Relaxed structures: I41md TaP(103) on Pmc21 ScAlN2(010) [wurtzite (10-10)]

2 cells of TaP(103) on 3 of ScAlN2(010), with [010] along [100]; the film is strained by +0.1% and −1.9% in the plane and +0.7% along its normal. The learned potential PET-MAD placed the film on the substrate, for up to three pairs of terminations. DFT then relaxed up to 6 Å on each side of the interface, with the rest of the substrate held and the rest of the film rigid, and the same atoms of each slab alone.

The interface (24 Al, 48 N, 20 P, 24 Sc and 20 Ta atoms), relaxed in r2SCAN+rVV10:
136
Lattice="3.3217 0 0 0 14.8017 0 0 0 48" pbc="T T F"
N 3.315 2.862 6.821
Sc 3.316 4.903 6.795
N 3.315 7.796 6.821
Sc 3.316 9.837 6.795
N 3.315 12.73 6.821
Sc 3.316 14.771 6.795
Al 1.654 2.433 7.658
Al 1.654 7.367 7.658
Al 1.654 12.3 7.658
N 1.654 0.511 7.802
N 1.654 5.445 7.802
N 1.654 10.379 7.802
N 1.655 2.97 9.472
N 1.655 7.904 9.472
N 1.655 12.838 9.472
Al 1.656 4.844 9.592
Al 1.656 9.778 9.592
Al 1.656 14.712 9.592
N 3.317 0.309 10.497
Sc 3.318 2.473 10.544
N 3.317 5.243 10.497
Sc 3.318 7.407 10.544
N 3.317 10.177 10.497
Sc 3.318 12.341 10.544
Sc 0 0.003 12.613
Sc 0 4.937 12.613
Sc 0 9.871 12.613
N 0 2.775 12.661
N 0 7.709 12.661
N 0 12.643 12.661
Al 1.661 2.375 13.588
Al 1.661 7.309 13.588
Al 1.661 12.243 13.588
N 1.661 0.497 13.707
N 1.661 5.431 13.707
N 1.661 10.364 13.707
N 1.661 2.964 15.36
N 1.661 7.897 15.36
N 1.661 12.831 15.36
Al 1.661 4.842 15.478
Al 1.661 9.776 15.478
Al 1.661 14.71 15.478
N 0 0.308 16.406
N 0 5.242 16.406
N 0 10.176 16.406
Sc 0 2.47 16.453
Sc 0 7.404 16.453
Sc 0 12.338 16.453
Sc 0 0.003 18.529
Sc 0 4.937 18.529
Sc 0 9.871 18.529
N 0 2.775 18.577
N 0 7.709 18.577
N 0 12.643 18.577
Al 1.661 2.375 19.504
Al 1.661 7.309 19.504
Al 1.661 12.243 19.504
N 1.661 0.497 19.623
N 1.661 5.431 19.623
N 1.661 10.364 19.623
N 1.661 2.964 21.275
N 1.661 7.897 21.275
N 1.661 12.831 21.275
Al 1.661 4.842 21.394
Al 1.661 9.776 21.394
Al 1.661 14.71 21.394
N 0 0.308 22.321
N 0 5.242 22.321
N 0 10.176 22.321
Sc 0 2.47 22.369
Sc 0 7.404 22.369
Sc 0 12.338 22.369
N 0.002 12.599 24.429
Sc 0.001 14.774 24.389
N 0.001 2.865 24.503
Sc 0.001 4.991 24.474
N 0.001 7.681 24.525
Sc 0.001 9.837 24.454
Al 1.662 12.18 25.313
N 1.662 0.55 25.372
Al 1.662 2.416 25.426
Al 1.662 7.337 25.506
N 1.662 5.439 25.627
N 1.662 10.315 25.558
N 1.662 12.808 27.005
Al 1.662 14.701 27.092
N 1.662 2.856 27.292
N 1.663 8.016 27.276
Al 1.662 4.737 27.352
Al 1.662 9.931 27.415
N 0.002 0.14 27.932
Sc 0.002 12.697 28.147
N 0.002 5.315 28.232
Sc 0.001 2.123 28.397
Sc 0.002 7.528 28.366
N 0.002 10.351 28.395
P 0.001 4.951 29.954
P 1.662 12.426 30.27
Ta 0.001 10.56 30.488
P 1.662 0.903 30.764
P 0.001 8.098 30.833
Ta 1.662 3.373 30.983
Ta 1.662 6.322 31.425
Ta 0.001 13.885 31.449
P 1.662 10.282 32.525
P 0.001 2.881 32.742
Ta 1.662 1.102 33.305
P 0.001 6.04 33.291
Ta 0.001 8.532 33.272
P 1.662 13.419 33.299
Ta 0.001 11.628 33.897
Ta 1.662 4.266 33.963
P 1.662 8.142 35.15
P 0.001 0.731 35.173
P 0 3.872 35.807
Ta 0.001 6.37 35.797
P 1.661 11.273 35.807
Ta 1.662 13.771 35.797
Ta 1.662 2.112 36.443
Ta 0.001 9.513 36.443
P 1.662 6.01 37.677
P 0.001 13.41 37.677
P 0.001 1.676 38.28
Ta 0.002 4.204 38.296
P 1.662 9.077 38.28
Ta 1.663 11.605 38.296
Ta 0.002 7.317 39.1
Ta 1.663 14.718 39.1
P 1.663 3.739 40.191
P 0.002 11.14 40.191
Ta 0.001 2.04 40.643
Ta 1.662 9.441 40.643
Ta 0.002 5.287 41.048
Ta 1.663 12.688 41.048
P 1.666 7.114 41.237
P 0.005 14.514 41.237

The strained slab of I41md TaP(103) alone (20 P and 20 Ta atoms), relaxed in r2SCAN+rVV10:
40
Lattice="3.3217 0 0 0 14.8017 0 0 0 25.6" pbc="T T F"
P 0.001 4.897 7.226
P 1.661 12.297 7.226
P 1.661 0.792 7.856
P 0.001 8.193 7.856
Ta 1.661 3.272 8.045
Ta 0 10.673 8.045
Ta 1.661 6.399 8.513
Ta 0 13.799 8.513
P 0 2.848 9.83
P 1.661 10.248 9.83
Ta 1.661 1.076 10.404
P 0 6.011 10.386
Ta 0.001 8.477 10.403
P 1.661 13.411 10.386
Ta 1.661 4.243 11.047
Ta 0 11.644 11.047
P 0.001 0.699 12.279
P 1.662 8.1 12.279
P 0 3.842 12.919
Ta 0.001 6.34 12.91
P 1.661 11.243 12.919
Ta 1.662 13.741 12.91
Ta 1.662 2.082 13.556
Ta 0.001 9.483 13.556
P 1.662 5.979 14.79
P 0.001 13.38 14.79
P 0 1.646 15.393
Ta 0.001 4.174 15.409
P 1.661 9.047 15.393
Ta 1.662 11.575 15.409
Ta 0.001 7.287 16.212
Ta 1.662 14.688 16.212
P 1.662 3.709 17.303
P 0.001 11.11 17.303
Ta 0.001 2.01 17.755
Ta 1.661 9.411 17.755
Ta 0.002 5.257 18.16
Ta 1.663 12.658 18.16
P 1.665 7.083 18.35
P 0.004 14.484 18.35
